Monoclinic La4Ga2Si3Ge3 from first principles

La4Ga2Si3Ge3 was modelled from La2GaSi3 (Imm2; itself a constructed crystal) by replacing 50% of the Si by Ge in an ordered pattern.

The geometry is from r2SCAN (our DFT code, 500 eV cutoff) under symmetry constraints. Values from the hybrid HSE06 (our DFT code), PBEsol (our DFT code) and the machine-learned potential SevenNet-0 follow a separate relaxation.

Computing times, on virtual CPUs of a shared AMD EPYC server
Method | k-points | One run
r2SCAN (our DFT code) | 6×6×6 | 4.1 min on 1 CPU
PBEsol (our DFT code) | 6×6×6 | 2.7 min on 1 CPU
r2SCAN+SOC (our DFT code) | 6×6×6 | 2.1 min on 6 CPUs
HSE06 (our DFT code) | 6×6×6 | 3.4 min on 12 CPUs
SevenNet-0 | n/a | under 1 s on 1 CPU
One run is the wall time to compute the 12-atom cell from scratch, at fixed geometry with those k-points, plus any analysis of its bands, orbitals and charges, which differs between methods.

HSE06 tends to make a metal's bands too wide and its moments too large, so a GGA is often nearer to measurement. The density of states is a broadened average over interpolated bands, and can be 20% or more from the value at the Fermi level itself.

Property | r2SCAN | HSE06 | PBEsol | SevenNet-0
Formation energy (eV/atom) | −0.781 | −0.780 | −0.754 | −0.716
Volume per atom (Å³) | 22.96 | 22.76 | 22.11 | 23.09
Bulk modulus (GPa) | n/a | n/a | n/a | 69
Density of states within 0.4 eV of E_F (states/eV per atom) | 0.39 | 0.32 | 0.43 | n/a

It has no band gap in r2SCAN. It has none in HSE06 either. VdW-DF2 in the program VASP disagrees on the volume per atom, giving 25.45 Å³. PBEsol+D3 in the program GPAW has no result, as it didn't converge within the allowed steps.

At 0 K, r2SCAN finds no imaginary vibration at the zone centre.

The crystal is monoclinic (C2). Its primitive cell in fractional coordinates:
a, b, c = 6.248, 6.245, 7.722 Å; α, β, γ = 89.47°, 113.86°, 91.3°
Ge 0.4158 0.9994 0.8297
Ge 0.9139 0.5006 0.8297
Ge 0.9197 0.25 0.3393
Si 0.5851 0.75 0.6702
Si 0.0884 0.25 0.6768
Si 0.4204 0.75 0.3408
Ga 0.092 0.5044 0.1742
Ga 0.5822 0.9956 0.1742
La 0.9991 0.0001 0.9988
La 0.4997 0.4999 0.9988
La 0.004 0.75 0.508
La 0.5042 0.25 0.5084